Relaxed structures from a DFT study of Mg on Ga's site next to interstitial H in GaP (F-43m)

They can include metastable forms and reference structures, such as a clean host or a free molecule. Learned potentials proposed many of the starting structures, and made any amorphous part.

A periodic cell (Ga127HMgP128), relaxed in HSE06:
257
Lattice="-10.93 10.93 10.93 10.93 -10.93 10.93 10.93 10.93 -10.93" pbc="T T T"
Ga 10.943 8.177 -8.16
Ga 8.177 10.943 -8.16
P 6.833 6.833 -6.832
P 12.3 6.805 -6.804
P 9.563 9.563 -6.826
P 6.804 12.3 -6.804
Ga 5.466 5.467 -5.467
Ga 8.198 8.199 -5.462
Ga 10.932 5.45 -5.448
Ga 5.45 10.932 -5.448
P 6.838 4.103 -4.104
P 12.297 4.088 -4.088
P 4.103 6.839 -4.104
P 9.565 6.831 -4.098
P 6.83 9.566 -4.098
P 4.088 12.298 -4.088
Ga 10.929 2.727 -2.727
Ga 16.391 2.738 -2.734
Ga 8.201 5.467 -2.732
Ga 13.662 5.464 -2.73
Ga 5.467 8.201 -2.732
Ga 10.931 8.199 -2.735
Ga 2.727 10.929 -2.727
Ga 8.199 10.931 -2.734
Ga 5.464 13.662 -2.73
Ga 2.738 16.391 -2.734
P 6.831 1.368 -1.367
P 12.297 1.364 -1.364
P 17.757 1.376 -1.36
P 4.138 4.139 -1.378
P 9.564 4.098 -1.366
P 15.027 4.102 -1.364
P 1.368 6.831 -1.367
P 6.845 6.845 -1.368
P 12.295 6.833 -1.367
P 4.098 9.564 -1.366
P 9.568 9.568 -1.369
P 1.364 12.298 -1.364
P 6.833 12.296 -1.367
P 4.101 15.027 -1.364
P 1.376 17.757 -1.36
Ga 5.464 0.003 0.002
Ga 10.93 0.001 0
Ga 8.197 2.733 -0.002
Ga 13.664 2.733 0
Ga 2.773 2.774 -0.04
Ga 0.003 5.464 0.002
Ga 5.487 5.487 0
Ga 10.931 5.465 -0.002
Ga 2.733 8.197 -0.002
Ga 8.206 8.206 -0.001
Ga 0.001 10.93 0
Ga 5.465 10.931 -0.002
Ga 2.732 13.664 0
Mg 0.369 0.369 0.37
P 6.831 -1.366 1.367
P 12.297 -1.363 1.363
P 17.756 -1.359 1.376
P 4.087 1.364 1.363
P 9.562 1.364 1.363
P 15.03 1.368 1.367
P 1.364 4.087 1.363
P 6.83 4.098 1.365
P 12.297 4.098 1.364
P -1.366 6.831 1.367
P 4.097 6.83 1.365
P 9.564 6.831 1.365
P 1.364 9.562 1.363
P 6.831 9.564 1.365
P -1.363 12.298 1.363
P 4.098 12.297 1.364
P 1.368 15.03 1.367
P -1.359 17.757 1.376
P 20.382 1.462 1.461
P 1.462 20.382 1.461
Ga 10.929 -2.726 2.726
Ga 16.391 -2.733 2.737
Ga 8.197 0 2.732
Ga 13.663 0.001 2.731
Ga 5.459 2.728 2.726
Ga 10.932 2.725 2.724
Ga 16.393 2.737 2.736
Ga 2.727 5.459 2.726
Ga 8.197 5.461 2.727
Ga 13.662 5.466 2.73
Ga -0.001 8.197 2.732
Ga 5.461 8.198 2.727
Ga 10.931 8.196 2.73
Ga -2.726 10.929 2.726
Ga 2.725 10.932 2.724
Ga 8.196 10.931 2.73
Ga 0 13.664 2.731
Ga 5.466 13.662 2.73
Ga -2.733 16.391 2.737
Ga 2.737 16.393 2.736
Ga 2.774 -0.039 2.773
Ga -0.04 2.774 2.773
P 6.838 -4.102 4.102
P 12.297 -4.087 4.087
P 4.139 -1.377 4.138
P 9.564 -1.365 4.097
P 15.027 -1.363 4.101
P 1.364 1.364 4.086
P 6.83 1.366 4.097
P 12.297 1.366 4.097
P -1.377 4.139 4.138
P 4.095 4.096 4.094
P 9.562 4.086 4.085
P 15.025 4.102 4.1
P -4.103 6.839 4.102
P 1.366 6.83 4.097
P 6.826 6.826 4.091
P 12.297 6.831 4.096
P -1.365 9.564 4.097
P 4.086 9.562 4.085
P 9.563 9.564 4.095
P -4.087 12.298 4.087
P 1.365 12.297 4.097
P 6.831 12.297 4.096
P -1.363 15.027 4.101
P 4.101 15.025 4.1
Ga 10.932 -5.447 5.449
Ga 10.934 5.442 5.441
Ga 8.193 8.194 5.448
Ga -5.448 10.932 5.449
Ga 5.442 10.934 5.441
Ga 5.466 -5.465 5.465
Ga 2.736 -2.739 5.473
Ga 8.201 -2.731 5.466
Ga 13.662 -2.729 5.463
Ga 0.003 0.003 5.463
Ga 5.487 0.001 5.486
Ga 10.931 0 5.464
Ga -2.739 2.737 5.473
Ga 2.727 2.728 5.458
Ga 8.197 2.728 5.46
Ga 13.662 2.731 5.465
Ga -5.466 5.467 5.466
Ga 0.001 5.487 5.486
Ga 5.461 5.461 5.46
Ga -2.732 8.201 5.466
Ga 2.728 8.198 5.46
Ga -0.001 10.931 5.464
Ga -2.729 13.662 5.463
Ga 2.731 13.662 5.465
P 6.833 -6.831 6.832
P 12.3 -6.803 6.804
P 4.103 -4.102 6.838
P 9.565 -4.097 6.829
P 1.368 -1.366 6.83
P 6.845 -1.367 6.844
P 12.295 -1.366 6.832
P -1.366 1.368 6.83
P 4.098 1.366 6.829
P 9.564 1.366 6.83
P -4.103 4.103 6.838
P 1.366 4.098 6.829
P 6.826 4.092 6.825
P 12.297 4.097 6.83
P -6.831 6.833 6.832
P -1.367 6.845 6.844
P 4.092 6.826 6.825
P 9.555 6.796 6.795
P -4.097 9.566 6.829
P 1.366 9.564 6.83
P 6.796 9.555 6.795
P -6.803 12.3 6.804
P -1.366 12.296 6.832
P 4.097 12.297 6.83
Ga 10.97 8.125 8.123
Ga 8.125 10.97 8.123
Ga 10.942 -8.16 8.176
Ga 8.198 -5.461 8.197
Ga 13.666 -5.456 8.19
Ga 5.467 -2.731 8.2
Ga 10.931 -2.733 8.198
Ga 2.733 0 8.196
Ga 8.206 0 8.205
Ga -0.001 2.733 8.196
Ga 5.461 2.728 8.196
Ga 10.931 2.731 8.195
Ga 8.193 5.449 8.192
Ga -2.732 5.467 8.2
Ga 2.728 5.461 8.196
Ga -5.461 8.199 8.197
Ga 0 8.206 8.205
Ga 5.449 8.194 8.192
Ga -8.16 10.943 8.176
Ga -2.734 10.931 8.198
Ga 2.731 10.931 8.195
Ga -5.457 13.666 8.19
P 9.36 9.36 9.357
P 9.563 -6.825 9.562
P 6.83 -4.097 9.565
P 4.098 -1.365 9.563
P 9.568 -1.368 9.567
P 1.364 1.364 9.561
P 6.831 1.366 9.563
P -1.365 4.099 9.563
P 4.087 4.087 9.561
P 9.563 4.096 9.562
P -4.097 6.831 9.565
P 1.366 6.831 9.563
P 6.797 6.798 9.554
P -6.825 9.563 9.562
P -1.368 9.568 9.567
P 4.096 9.564 9.562
H 10.169 10.17 10.157
Ga 8.177 -8.159 10.941
Ga 5.45 -5.447 10.931
Ga 2.727 -2.726 10.928
Ga 8.199 -2.733 10.93
Ga 0.001 0.001 10.929
Ga 5.465 0 10.93
Ga -2.726 2.727 10.928
Ga 2.725 2.725 10.931
Ga 8.196 2.731 10.93
Ga 5.442 5.443 10.933
Ga -5.448 5.45 10.931
Ga -0.001 5.465 10.93
Ga 10.929 5.461 10.928
Ga -8.16 8.177 10.941
Ga -2.734 8.199 10.93
Ga 2.731 8.196 10.93
Ga 5.461 10.929 10.928
Ga 8.126 8.126 10.97
P 6.804 -6.803 12.299
P 4.088 -4.087 12.296
P 1.364 -1.363 12.296
P 6.833 -1.366 12.294
P -1.363 1.364 12.296
P 4.098 1.366 12.296
P -4.087 4.089 12.296
P 1.366 4.098 12.296
P 6.831 4.097 12.296
P -6.803 6.805 12.299
P -1.366 6.833 12.294
P 4.097 6.831 12.296
Ga 8.191 -5.456 13.665
Ga 5.464 -2.729 13.661
Ga 2.732 0.001 13.662
Ga 0.001 2.733 13.662
Ga 5.466 2.731 13.661
Ga -2.729 5.464 13.661
Ga 2.731 5.466 13.661
Ga -5.457 8.191 13.665
P 4.101 -1.363 15.026
P 1.368 1.368 15.029
P -1.363 4.102 15.026
P 4.101 4.102 15.024
Ga 2.738 -2.733 16.389
Ga -0.001 -0.001 16.39
Ga -2.733 2.738 16.389
Ga 2.737 2.737 16.392
P 1.376 -1.359 17.755
P -1.359 1.377 17.755
P 1.461 1.461 20.382

A periodic cell (Ga127HMgP128, charge -2), relaxed in HSE06:
257
Lattice="-10.93 10.93 10.93 10.93 -10.93 10.93 10.93 10.93 -10.93" pbc="T T T"
P 9.491 9.496 -6.935
P 12.292 6.844 -6.828
P 6.839 12.3 -6.828
Ga 10.924 5.48 -5.459
Ga 8.187 8.201 -5.494
Mg 10.802 10.847 -5.338
P 6.828 4.102 -4.098
P 12.298 4.102 -4.1
P 9.563 6.84 -4.099
P 15.057 6.799 -4.096
P 6.767 9.528 -4.145
H 9.554 9.703 -4.09
P 4.103 12.308 -4.09
P 6.782 15.066 -4.087
Ga 8.546 10.663 -3.082
Ga 5.465 2.737 -2.734
Ga 10.93 2.741 -2.733
Ga 8.208 5.477 -2.743
Ga 13.672 5.457 -2.723
Ga 5.45 8.204 -2.734
Ga 10.958 8.201 -2.723
Ga 2.745 10.931 -2.734
Ga 5.515 13.618 -2.686
Ga 2.739 16.389 -2.726
P 6.92 12.198 -1.456
P 1.365 1.368 -1.361
P 12.294 1.369 -1.367
P 17.764 1.363 -1.363
P 4.099 4.102 -1.367
P 9.563 4.102 -1.364
P 15.038 4.087 -1.362
P 1.368 6.837 -1.369
P 6.835 6.84 -1.371
P 4.103 9.575 -1.355
P 1.371 12.297 -1.367
P 4.107 15.02 -1.37
P 1.368 17.758 -1.366
P 12.309 6.797 -1.348
P 9.609 9.528 -1.303
Ga 8.15 13.618 -0.051
Ga -0.002 -0.001 0.015
Ga 5.467 0.006 -0.003
Ga 10.926 0.002 -0.002
Ga 2.734 2.737 0.006
Ga 8.198 2.737 -0.001
Ga 13.665 2.73 0.005
Ga 0.006 5.47 -0.003
Ga 5.471 5.475 -0.007
Ga 10.939 5.455 0.01
Ga 2.739 8.207 -0.003
Ga 8.198 8.204 0.014
Ga 13.664 8.185 -0.001
Ga 0.003 10.933 -0.002
Ga 5.507 10.985 -0.043
Ga 2.74 13.667 0.003
Ga 5.459 16.39 0.005
P 1.368 -1.366 1.372
P 6.828 -1.363 1.367
P 12.29 -1.364 1.363
P -1.367 1.37 1.373
P 4.106 1.365 1.358
P 9.561 1.367 1.368
P 15.029 1.366 1.367
P 1.362 4.107 1.361
P 6.831 4.102 1.365
P 12.296 4.087 1.378
P 4.1 6.835 1.364
P 9.564 6.822 1.372
P 1.366 9.567 1.367
P 6.82 9.575 1.361
P -1.365 12.297 1.365
P 4.103 12.293 1.361
P 1.368 15.029 1.365
P 6.834 15.02 1.357
Ga 5.456 -2.726 2.738
Ga 10.927 -2.723 2.742
Ga 2.717 0.034 2.747
Ga 8.191 0.003 2.735
Ga 13.66 -0.003 2.728
Ga 19.109 -0.024 2.709
Ga 5.458 2.737 2.73
Ga 10.932 2.725 2.742
Ga 16.404 2.726 2.743
Ga -2.724 5.472 2.729
Ga 2.735 5.463 2.729
Ga 8.2 5.463 2.735
Ga 13.665 5.461 2.737
Ga 0.004 8.199 2.733
Ga 5.467 8.207 2.725
Ga 10.931 8.198 2.727
Ga -2.725 10.932 2.739
Ga 2.737 10.937 2.727
Ga 8.198 10.931 2.72
Ga 0 13.668 2.732
Ga 5.461 13.666 2.724
Ga 2.721 16.406 2.743
Ga -0.03 19.115 2.709
Ga 0.031 2.717 2.753
P 12.295 -4.098 4.099
P 4.092 -1.366 4.096
P 9.559 -1.36 4.105
P 15.022 -1.368 4.087
P 1.362 1.357 4.102
P 6.825 1.368 4.1
P 12.3 1.363 4.105
P -1.367 4.113 4.082
P 4.103 4.107 4.102
P 9.563 4.095 4.104
P 15.028 4.1 4.102
P -4.1 6.832 4.101
P 1.367 6.832 4.097
P 6.834 6.837 4.096
P 12.295 6.832 4.099
P -1.364 9.564 4.103
P 4.097 9.567 4.098
P 9.563 9.565 4.095
P -4.099 12.299 4.1
P 1.367 12.298 4.097
P 6.831 12.297 4.093
P -1.366 15.032 4.096
P 4.099 15.029 4.097
Ga 2.711 2.717 5.433
Ga 10.927 -5.465 5.464
Ga 2.755 -2.745 5.494
Ga 8.191 -2.734 5.465
Ga 13.667 -2.732 5.464
Ga 5.449 -0.001 5.466
Ga 10.932 -0.001 5.468
Ga 16.38 0.009 5.458
Ga 8.192 2.73 5.465
Ga 13.67 2.732 5.474
Ga -2.77 2.804 5.475
Ga -0.001 5.458 5.465
Ga 5.467 5.47 5.458
Ga 10.93 5.465 5.467
Ga -2.732 8.195 5.468
Ga 2.732 8.199 5.461
Ga 8.199 8.2 5.462
Ga -5.464 10.932 5.468
Ga 0.001 10.934 5.463
Ga 5.466 10.933 5.461
Ga 10.926 10.929 5.462
Ga -2.733 13.671 5.464
Ga 2.732 13.668 5.464
Ga 8.202 13.655 5.462
P 9.563 -4.097 6.831
P 15.022 -4.108 6.83
P 6.826 -1.368 6.83
P 12.299 -1.365 6.831
P 4.091 1.37 6.831
P 9.561 1.363 6.829
P 1.382 4.113 6.831
P 6.829 4.1 6.829
P 12.296 4.1 6.832
P -1.369 6.83 6.833
P 4.104 6.84 6.828
P 9.563 6.833 6.831
P -4.098 9.565 6.833
P 1.361 9.564 6.828
P 6.834 9.567 6.83
P -6.834 12.297 6.833
P -1.365 12.301 6.829
P 4.099 12.297 6.829
P 1.469 -1.433 6.904
P -1.397 1.598 6.861
Ga 10.929 -8.2 8.202
Ga 8.2 -5.467 8.2
Ga 13.659 -5.467 8.194
Ga 5.461 -2.738 8.202
Ga 10.933 -2.73 8.195
Ga 2.755 -0.024 8.215
Ga 8.192 -0.003 8.194
Ga 5.456 2.728 8.189
Ga 10.932 2.725 8.192
Ga -0.011 2.804 8.234
Ga -2.738 5.462 8.202
Ga 2.735 5.472 8.188
Ga 8.195 5.463 8.194
Ga -5.468 8.201 8.203
Ga -0.003 8.195 8.197
Ga 5.466 8.201 8.193
Ga 10.929 8.196 8.203
Ga -8.2 10.933 8.203
Ga -2.73 10.933 8.194
Ga 2.725 10.932 8.19
Ga 8.2 10.927 8.202
Ga 5.472 13.655 8.2
P 9.565 -6.83 9.565
P 6.835 -4.101 9.567
P 4.125 -1.369 9.596
P 9.564 -1.362 9.561
P 1.362 1.37 9.555
P 6.828 1.363 9.56
P -1.379 4.136 9.612
P 4.095 4.098 9.56
P 9.562 4.086 9.55
P -4.105 6.836 9.569
P 1.363 6.832 9.564
P 6.827 6.829 9.559
P -6.833 9.567 9.566
P -1.369 9.565 9.563
P 4.085 9.564 9.551
P 9.564 9.561 9.569
P -4.095 12.298 9.559
Ga 8.205 -8.202 10.939
Ga 5.469 -5.47 10.935
Ga 8.201 -2.729 10.928
Ga 0.006 0.009 10.944
Ga 5.478 -0.004 10.946
Ga 2.721 2.726 10.92
Ga 8.194 2.726 10.922
Ga 10.927 5.449 10.915
Ga 5.459 5.46 10.925
Ga -8.204 8.204 10.938
Ga -2.739 8.201 10.932
Ga 2.726 8.196 10.925
Ga 8.192 8.192 10.933
Ga 5.448 10.926 10.916
Ga -0.012 5.486 10.951
P 6.834 -6.832 12.3
P 4.104 -4.102 12.304
P 9.567 -4.09 12.29
P 1.378 -1.368 12.302
P 6.843 -1.366 12.309
P -1.376 1.378 12.291
P 4.097 1.366 12.295
P 1.362 4.1 12.296
P 6.826 4.087 12.286
P -6.834 6.832 12.298
P -1.371 6.85 12.313
P 4.09 6.828 12.29
P 9.561 6.799 12.267
P 6.799 9.56 12.269
Ga 5.469 -2.734 13.668
Ga 2.736 -0.003 13.664
Ga -0.01 2.732 13.654
Ga 5.459 2.73 13.659
Ga -2.74 5.459 13.656
Ga 2.727 5.461 13.659
Ga 8.187 5.457 13.652
Ga 5.465 8.185 13.66
P 4.101 -1.364 15.034
P 1.359 1.363 15.024
P -1.368 4.1 15.028
P 4.086 4.087 15.028
P -4.1 6.828 15.026
P 6.812 6.797 15.015
Ga 5.443 -5.444 16.406
Ga 2.722 -2.723 16.397
Ga 2.722 2.725 16.392
Ga -5.451 5.449 16.397
Ga 5.454 5.455 16.385
P 4.081 -4.08 17.766
P 1.359 -1.36 17.765
P -1.365 1.363 17.763
P -4.086 4.086 17.762
P 1.36 4.095 17.761

A periodic cell (Ga127HMgP128), relaxed in DD-r2SCAN (10.7% exact exchange):
257
Lattice="-10.888 10.888 10.888 10.888 -10.888 10.888 10.888 10.888 -10.888" pbc="T T T"
Ga 10.9 8.144 -8.127
Ga 8.143 10.9 -8.127
P 6.806 6.806 -6.804
P 12.252 6.777 -6.776
P 9.525 9.526 -6.799
P 6.777 12.252 -6.776
Ga 5.445 5.445 -5.445
Ga 10.889 5.428 -5.426
Ga 8.166 8.167 -5.44
Ga 13.613 8.16 -5.436
Ga 5.427 10.89 -5.426
Ga 8.159 13.614 -5.436
P 6.811 4.087 -4.087
P 12.249 4.072 -4.071
P 4.086 6.812 -4.087
P 9.528 6.804 -4.081
P 6.803 9.528 -4.081
P 4.071 12.25 -4.071
Ga 10.886 2.716 -2.715
Ga 16.327 2.727 -2.723
Ga 8.169 5.446 -2.721
Ga 13.608 5.443 -2.719
Ga 5.445 8.169 -2.721
Ga 10.888 8.167 -2.723
Ga 2.715 10.887 -2.715
Ga 8.166 10.889 -2.723
Ga 5.442 13.609 -2.719
Ga 2.726 16.327 -2.723
P 6.804 1.362 -1.361
P 12.249 1.358 -1.358
P 17.687 1.371 -1.354
P 4.121 4.122 -1.371
P 9.526 4.082 -1.36
P 14.968 4.085 -1.358
P 1.361 6.804 -1.361
P 6.818 6.819 -1.362
P 12.247 6.806 -1.361
P 4.082 9.527 -1.36
P 9.53 9.531 -1.362
P 6.806 12.248 -1.361
P 1.358 12.25 -1.358
P 4.085 14.969 -1.358
P 1.37 17.688 -1.354
Ga 5.442 0.002 0.003
Ga 10.887 0 0.001
Ga 16.327 -0.001 -0.001
Ga 8.164 2.722 -0.001
Ga 13.61 2.722 0.001
Ga 2.761 2.761 -0.039
Ga 0.002 5.442 0.003
Ga 10.888 5.444 -0.001
Ga 5.465 5.465 0.001
Ga 2.721 8.165 -0.001
Ga 8.173 8.174 0
Ga 0 10.887 0.001
Ga 5.443 10.888 -0.001
Ga 2.721 13.611 0
Mg 0.359 0.359 0.361
P 6.804 -1.361 1.362
P 12.249 -1.358 1.358
P 17.687 -1.354 1.371
P 4.071 1.358 1.358
P 9.524 1.358 1.358
P 14.972 1.362 1.362
P 1.357 4.072 1.358
P 6.803 4.082 1.36
P 12.249 4.082 1.36
P -1.362 6.804 1.362
P 4.081 6.804 1.36
P 9.527 6.805 1.361
P 1.358 9.525 1.358
P 6.804 9.527 1.361
P 4.082 12.249 1.36
P -1.359 12.25 1.358
P 1.362 14.972 1.362
P -1.355 17.688 1.371
P 20.3 1.456 1.457
P 1.456 20.301 1.457
Ga 10.886 -2.716 2.716
Ga 16.327 -2.723 2.727
Ga 8.164 -0.001 2.722
Ga 13.61 0 2.722
Ga 5.437 2.717 2.717
Ga 10.889 2.714 2.714
Ga 16.329 2.726 2.726
Ga 2.716 5.438 2.717
Ga 8.165 5.44 2.717
Ga 13.609 5.445 2.721
Ga -0.002 8.165 2.722
Ga 5.439 8.166 2.717
Ga 10.888 8.164 2.72
Ga -2.716 10.887 2.716
Ga 2.714 10.889 2.714
Ga 8.164 10.889 2.72
Ga 0 13.611 2.722
Ga 5.444 13.609 2.721
Ga -2.723 16.327 2.727
Ga 2.725 16.33 2.726
Ga 2.761 -0.039 2.762
Ga -0.04 2.762 2.762
P 6.811 -4.087 4.087
P 12.249 -4.071 4.072
P 4.121 -1.372 4.122
P 9.526 -1.36 4.083
P 14.968 -1.358 4.086
P 1.357 1.358 4.072
P 6.803 1.36 4.082
P 12.249 1.36 4.082
P -1.372 4.122 4.122
P 4.079 4.079 4.08
P 9.525 4.07 4.071
P 14.966 4.085 4.086
P -4.088 6.812 4.087
P 1.359 6.804 4.082
P 6.799 6.8 4.076
P 12.249 6.804 4.081
P -1.36 9.527 4.083
P 4.07 9.525 4.071
P 9.526 9.526 4.08
P -4.072 12.25 4.072
P 1.359 12.249 4.082
P 6.804 12.249 4.081
P -1.359 14.969 4.086
P 4.085 14.967 4.086
Ga 5.445 -5.445 5.445
Ga 10.889 -5.426 5.428
Ga 8.169 -2.721 5.446
Ga 13.608 -2.719 5.443
Ga 0.002 0.002 5.443
Ga 10.888 -0.001 5.444
Ga 2.716 2.717 5.438
Ga 8.165 2.717 5.44
Ga 13.609 2.72 5.445
Ga -5.445 5.445 5.445
Ga 5.439 5.439 5.44
Ga 10.891 5.421 5.421
Ga -2.722 8.169 5.446
Ga 2.717 8.166 5.44
Ga 8.161 8.162 5.428
Ga -5.427 10.89 5.428
Ga -0.001 10.888 5.444
Ga 5.42 10.892 5.421
Ga 10.886 10.887 5.44
Ga -2.72 13.609 5.443
Ga 2.72 13.609 5.445
Ga 5.465 0 5.466
Ga 0 5.465 5.466
P 6.806 -6.805 6.807
P 12.252 -6.777 6.778
P 4.086 -4.087 6.812
P 9.528 -4.081 6.804
P 1.361 -1.361 6.805
P 6.818 -1.362 6.819
P 12.247 -1.361 6.806
P -1.362 1.362 6.805
P 4.081 1.36 6.804
P 9.527 1.36 6.805
P -4.088 4.087 6.812
P 1.36 4.082 6.804
P 6.799 4.076 6.8
P 12.249 4.081 6.804
P -6.805 6.806 6.807
P -1.363 6.819 6.819
P 4.075 6.8 6.8
P 9.518 6.77 6.77
P -4.082 9.528 6.804
P 1.36 9.527 6.805
P 6.769 9.519 6.77
P -1.362 12.248 6.806
P 4.08 12.249 6.804
P -6.777 12.252 6.778
Ga 10.9 -8.128 8.144
Ga 10.928 8.094 8.094
Ga -8.129 10.9 8.144
Ga 8.093 10.928 8.094
Ga 8.166 -5.441 8.167
Ga 13.613 -5.436 8.16
Ga 5.445 -2.721 8.17
Ga 10.888 -2.723 8.167
Ga 2.722 -0.001 8.165
Ga 8.174 0 8.174
Ga -0.001 2.722 8.165
Ga 5.439 2.717 8.166
Ga 10.888 2.72 8.165
Ga -2.722 5.446 8.17
Ga 2.717 5.44 8.166
Ga 8.161 5.428 8.162
Ga -5.441 8.167 8.167
Ga -0.001 8.174 8.174
Ga 5.428 8.162 8.162
Ga -2.724 10.889 8.167
Ga 2.719 10.888 8.164
Ga -5.437 13.614 8.16
P 9.324 9.324 9.323
P 9.525 -6.8 9.526
P 6.803 -4.081 9.529
P 4.082 -1.36 9.527
P 9.53 -1.363 9.531
P 1.358 1.358 9.525
P 6.804 1.36 9.527
P -1.36 4.082 9.527
P 4.07 4.071 9.526
P 9.526 4.08 9.527
P -4.082 6.804 9.529
P 1.36 6.805 9.527
P 6.771 6.771 9.519
P -6.8 9.526 9.526
P -1.363 9.531 9.531
P 4.079 9.526 9.527
H 10.131 10.132 10.121
Ga 8.143 -8.128 10.9
Ga 5.428 -5.426 10.89
Ga 2.715 -2.716 10.887
Ga 8.166 -2.723 10.889
Ga 0 0.001 10.888
Ga 5.443 -0.001 10.889
Ga -2.716 2.716 10.887
Ga 2.714 2.715 10.89
Ga 8.164 2.72 10.889
Ga -5.427 5.428 10.89
Ga -0.001 5.444 10.889
Ga 5.421 5.421 10.892
Ga 10.886 5.44 10.887
Ga -8.129 8.144 10.9
Ga 8.095 8.095 10.929
Ga -2.724 8.167 10.889
Ga 2.719 8.164 10.889
P 6.806 -1.361 12.248
P 4.082 1.36 12.25
P 1.359 4.082 12.25
P 6.804 4.081 12.249
P -1.362 6.806 12.248
P 4.081 6.804 12.249
P 6.777 -6.777 12.252
P 4.071 -4.071 12.25
P 1.358 -1.358 12.25
P -1.359 1.358 12.25
P -4.072 4.072 12.25
P -6.777 6.777 12.252
Ga 8.159 -5.436 13.614
Ga 5.442 -2.719 13.609
Ga 2.721 0 13.611
Ga 0 2.722 13.611
Ga 5.444 2.72 13.61
Ga -2.72 5.443 13.609
Ga 2.72 5.445 13.61
Ga -5.437 8.16 13.614
P 4.085 -1.358 14.969
P 1.362 1.362 14.972
P -1.359 4.086 14.969
P 4.085 4.085 14.967
Ga 2.727 -2.723 16.327
Ga -2.723 2.727 16.327
Ga 2.725 2.726 16.33
P 1.37 -1.354 17.688
P -1.355 1.371 17.688
P 1.455 1.456 20.302
